Relaxed surfaces of KAl4N3O2 (P-4m2)

Miller indices refer to the conventional cell with roughly a = 3.1 Å, c = 12.1 Å. A slab's termination, or an adsorbate's site, needn't be the most stable one. Unless it was free, the lattice is the bulk crystal's, which may come from another functional.

A (001) slab (8 Al, 2 K, 6 N and 4 O atoms), relaxed in r2SCAN+rVV10:
20
Lattice="4.3124 0 0 0 4.3124 0 0 0 27.787" pbc="T T F"
K 2.156 0 8.098
O 0 0 9.617
O 2.156 2.156 9.617
Al 3.259 1.102 10.591
Al 1.054 3.21 10.591
N 2.156 0 11.667
N 0 2.156 11.704
Al 1.085 1.071 12.788
Al 3.227 3.241 12.788
N 0 0 13.893
N 2.156 2.156 13.893
Al 3.241 1.085 14.999
Al 1.071 3.227 14.999
N 2.156 0 16.083
N 0 2.156 16.12
Al 1.102 1.054 17.196
Al 3.21 3.259 17.196
O 0 0 18.17
O 2.156 2.156 18.17
K 0 2.156 19.689

A (001) slab (16 Al, 4 K, 12 N and 8 O atoms), relaxed in r2SCAN+rVV10 with the first 22 atoms held:
40
Lattice="4.3124 0 0 0 4.3124 0 0 0 40.014" pbc="T T F"
N 0 0 13.893
N 2.156 2.156 13.893
Al 3.234 1.078 14.999
Al 1.078 3.234 14.999
N 2.156 0 16.102
N 0 2.156 16.102
Al 1.078 1.078 17.196
Al 3.234 3.234 17.196
O 0 0 18.176
O 2.156 2.156 18.176
K 2.156 0 20.007
K 0 2.156 20.007
O 0 0 21.838
O 2.156 2.156 21.838
Al 3.234 1.078 22.818
Al 1.078 3.234 22.818
N 2.156 0 23.912
N 0 2.156 23.912
Al 1.078 1.078 25.015
Al 3.234 3.234 25.015
N 0 0 26.12
N 2.156 2.156 26.12
K 2.156 0 8.096
O 0 0 9.616
O 2.156 2.156 9.616
Al 3.258 1.102 10.59
Al 1.054 3.21 10.59
N 2.156 0 11.668
N 0 2.156 11.703
Al 1.084 1.072 12.788
Al 3.228 3.24 12.788
Al 3.24 1.084 27.226
Al 1.072 3.228 27.226
N 2.156 0 28.311
N 0 2.156 28.346
Al 1.102 1.054 29.424
Al 3.21 3.258 29.424
O 0 0 30.397
O 2.156 2.156 30.397
K 0 2.156 31.918
